Relaxed structures: Fm-3m PrN(100) on F-43m ZnTe(110)

6 cells of PrN(100) on 3 of ZnTe(110), with [011] along [1-1-2]; the film is strained by +1.3% and −4.5% in the plane and +1.1% along its normal. The learned potential PET-MAD placed the film on the substrate, for up to three pairs of terminations. DFT then relaxed up to 6 Å on each side of the interface, with the rest of the substrate held and the rest of the film rigid, and the same atoms of each slab alone.

The interface (54 N, 54 Pr, 27 Te and 27 Zn atoms), relaxed in r2SCAN+rVV10:
162
Lattice="4.303 6.0853 0 -8.606 6.0853 0 0 0 56" pbc="T T F"
Te -2.155 4.4 7.409
Te 2.148 4.4 7.409
Te -2.155 10.485 7.409
Zn -4.308 5.62 8.137
Zn -0.005 5.62 8.137
Zn -4.308 11.705 8.137
Zn -2.153 3.059 9.67
Zn 2.15 3.059 9.67
Zn -2.153 9.144 9.67
Te -0.003 1.528 9.775
Te -4.306 7.613 9.775
Te -0.003 7.614 9.775
Te -2.151 4.547 11.878
Te 2.152 4.547 11.878
Zn -4.302 6.075 11.922
Zn 0.001 6.075 11.922
Te -2.151 10.633 11.878
Zn -4.302 12.16 11.922
Te 0 1.521 14.044
Zn -2.151 3.043 14.044
Zn 2.151 3.043 14.044
Te -4.303 7.607 14.044
Te 0 7.607 14.044
Zn -2.151 9.128 14.044
Zn 0 0 16.196
Te -6.454 4.564 16.196
Te -2.151 4.564 16.196
Te 2.151 4.564 16.196
Zn -4.303 6.085 16.196
Zn 0 6.085 16.196
Te 0 1.521 18.347
Zn -2.151 3.043 18.347
Zn 2.151 3.043 18.347
Te -4.303 7.607 18.347
Te 0 7.607 18.347
Zn -2.151 9.128 18.347
Te 2.124 4.657 20.418
Te -6.456 4.579 20.458
Te -2.173 4.566 20.476
Zn -4.316 6.102 20.486
Zn 0.014 0.029 20.555
Zn -0.048 6.147 20.588
Zn -2.224 2.923 22.515
Te -4.408 7.769 22.541
Zn 1.999 3.277 22.599
Zn -2.148 9.107 22.557
Te 0.003 1.555 22.755
Te -0.062 7.54 22.867
Zn -4.352 5.774 24.121
Te -2.192 4.506 24.612
Te -2.219 10.652 24.668
Te 2.157 4.599 24.809
Zn 0.248 0.575 25.221
Zn -0.122 6.023 25.3
N 0.307 1.071 27.113
N -0.313 6.254 27.309
Pr -0.06 3.561 27.442
Pr -0.709 8.818 27.417
Pr -5.746 7.659 27.522
Pr -2.903 5.698 27.565
Pr 2.119 6.659 27.577
Pr -3.716 10.575 27.574
N -3.281 8.146 27.718
N -2.513 2.976 27.77
N -5.242 5.21 27.781
N 2.557 4.024 27.865
N -0.048 3.6 30.018
Pr -2.549 3.125 30.127
Pr -5.425 5.133 30.141
N -2.827 5.675 30.13
Pr -0.392 6.171 30.135
N 2.125 6.648 30.105
N -5.843 7.628 30.117
N -0.774 8.651 30.087
N -3.605 10.752 30.107
Pr 0.316 1.062 30.225
Pr 2.43 4.092 30.17
Pr -3.244 8.18 30.152
N 0.328 1.072 32.776
N -2.541 3.101 32.776
Pr -0.031 3.608 32.776
N 2.479 4.115 32.776
N -5.41 5.129 32.776
Pr -2.899 5.636 32.776
N -0.389 6.143 32.776
Pr 2.121 6.651 32.776
Pr -5.768 7.665 32.776
N -3.258 8.172 32.776
Pr -0.748 8.679 32.776
Pr -3.617 10.707 32.776
Pr 0.328 1.072 35.406
Pr -2.541 3.101 35.406
N -0.031 3.608 35.406
Pr 2.479 4.115 35.406
Pr -5.41 5.129 35.406
N -2.899 5.636 35.406
Pr -0.389 6.143 35.406
N 2.121 6.651 35.406
N -5.768 7.665 35.406
Pr -3.258 8.172 35.406
N -0.748 8.679 35.406
N -3.617 10.707 35.406
N 0.328 1.072 38.036
N -2.541 3.101 38.036
Pr -0.031 3.608 38.036
N 2.479 4.115 38.036
N -5.41 5.129 38.036
Pr -2.899 5.636 38.036
N -0.389 6.143 38.036
Pr 2.121 6.651 38.036
Pr -5.768 7.665 38.036
N -3.258 8.172 38.036
Pr -0.748 8.679 38.036
Pr -3.617 10.707 38.036
Pr 0.328 1.072 40.666
Pr -2.541 3.101 40.666
N -0.031 3.608 40.666
Pr 2.479 4.115 40.666
Pr -5.41 5.129 40.666
N -2.899 5.636 40.666
Pr -0.389 6.143 40.666
N 2.121 6.651 40.666
N -5.768 7.665 40.666
Pr -3.258 8.172 40.666
N -0.748 8.679 40.666
N -3.617 10.707 40.666
N 0.328 1.072 43.296
N -2.541 3.101 43.296
Pr -0.031 3.608 43.296
N 2.479 4.115 43.296
N -5.41 5.129 43.296
Pr -2.899 5.636 43.296
N -0.389 6.143 43.296
Pr 2.121 6.651 43.296
Pr -5.768 7.665 43.296
N -3.258 8.172 43.296
Pr -0.748 8.679 43.296
Pr -3.617 10.707 43.296
Pr 0.331 1.072 45.944
Pr -2.538 3.1 45.944
Pr 2.482 4.114 45.944
Pr -5.407 5.129 45.944
Pr -0.386 6.143 45.944
Pr -3.255 8.171 45.944
N -0.032 3.612 46.045
N -2.901 5.641 46.045
N 2.119 6.655 46.045
N -5.77 7.669 46.045
N -0.75 8.683 46.045
N -3.618 10.712 46.045
N 0.33 1.071 48.427
N -2.538 3.099 48.427
N 2.482 4.114 48.427
N -5.407 5.128 48.427
N -0.387 6.142 48.427
N -3.256 8.171 48.427
Pr -0.029 3.609 48.546
Pr -2.897 5.637 48.546
Pr 2.123 6.652 48.546
Pr -5.766 7.666 48.546
Pr -0.746 8.68 48.546
Pr -3.614 10.708 48.546

The strained slab of Fm-3m PrN(100) alone (54 N and 54 Pr atoms), relaxed in r2SCAN+rVV10:
108
Lattice="4.303 6.0853 0 -8.606 6.0853 0 0 0 34.56" pbc="T T F"
Pr -0.066 3.644 6.838
Pr -2.936 5.671 6.838
Pr 2.085 6.686 6.838
Pr -5.804 7.7 6.838
Pr -0.784 8.714 6.838
Pr -3.652 10.742 6.838
N 0.293 1.108 6.951
N -2.576 3.137 6.951
N 2.444 4.151 6.951
N -5.444 5.165 6.951
N -0.424 6.179 6.951
N -3.293 8.208 6.951
N -0.066 3.644 9.328
N -2.935 5.672 9.329
N 2.085 6.687 9.329
N -5.803 7.701 9.329
N -0.783 8.715 9.329
N -3.652 10.744 9.329
Pr 0.292 1.107 9.395
Pr -2.577 3.135 9.395
Pr 2.444 4.149 9.395
Pr -5.445 5.163 9.395
Pr -0.425 6.178 9.395
Pr -3.294 8.206 9.395
N 0.292 1.107 12.027
N -2.576 3.136 12.027
Pr -0.066 3.643 12.027
N 2.444 4.15 12.027
N -5.445 5.164 12.027
Pr -2.935 5.671 12.027
N -0.425 6.179 12.027
Pr 2.085 6.686 12.027
Pr -5.804 7.7 12.027
N -3.294 8.207 12.027
Pr -0.784 8.714 12.027
Pr -3.652 10.743 12.027
Pr 0.292 1.107 14.657
Pr -2.576 3.136 14.657
N -0.066 3.643 14.657
Pr 2.444 4.15 14.657
Pr -5.445 5.164 14.657
N -2.935 5.671 14.657
Pr -0.425 6.179 14.657
N 2.085 6.686 14.657
N -5.804 7.7 14.657
Pr -3.294 8.207 14.657
N -0.784 8.714 14.657
N -3.652 10.743 14.657
N 0.292 1.107 17.287
N -2.576 3.136 17.287
Pr -0.066 3.643 17.287
N 2.444 4.15 17.287
N -5.445 5.164 17.287
Pr -2.935 5.671 17.287
N -0.425 6.179 17.287
Pr 2.085 6.686 17.287
Pr -5.804 7.7 17.287
N -3.294 8.207 17.287
Pr -0.784 8.714 17.287
Pr -3.652 10.743 17.287
Pr 0.292 1.107 19.917
Pr -2.576 3.136 19.917
N -0.066 3.643 19.917
Pr 2.444 4.15 19.917
Pr -5.445 5.164 19.917
N -2.935 5.671 19.917
Pr -0.425 6.179 19.917
N 2.085 6.686 19.917
N -5.804 7.7 19.917
Pr -3.294 8.207 19.917
N -0.784 8.714 19.917
N -3.652 10.743 19.917
N 0.292 1.107 22.547
N -2.576 3.136 22.547
Pr -0.066 3.643 22.547
N 2.444 4.15 22.547
N -5.445 5.164 22.547
Pr -2.935 5.671 22.547
N -0.425 6.179 22.547
Pr 2.085 6.686 22.547
Pr -5.804 7.7 22.547
N -3.294 8.207 22.547
Pr -0.784 8.714 22.547
Pr -3.652 10.743 22.547
Pr 0.295 1.107 25.195
Pr -2.574 3.135 25.195
Pr 2.446 4.15 25.195
Pr -5.442 5.164 25.195
Pr -0.422 6.178 25.195
Pr -3.291 8.207 25.195
N -0.068 3.647 25.295
N -2.937 5.676 25.295
N 2.083 6.69 25.295
N -5.805 7.704 25.295
N -0.785 8.718 25.295
N -3.654 10.747 25.295
N 0.295 1.106 27.677
N -2.574 3.135 27.677
N 2.446 4.149 27.677
N -5.443 5.163 27.677
N -0.423 6.177 27.677
N -3.291 8.206 27.677
Pr -0.064 3.644 27.796
Pr -2.933 5.672 27.796
Pr 2.087 6.687 27.796
Pr -5.802 7.701 27.796
Pr -0.781 8.715 27.796
Pr -3.65 10.743 27.796
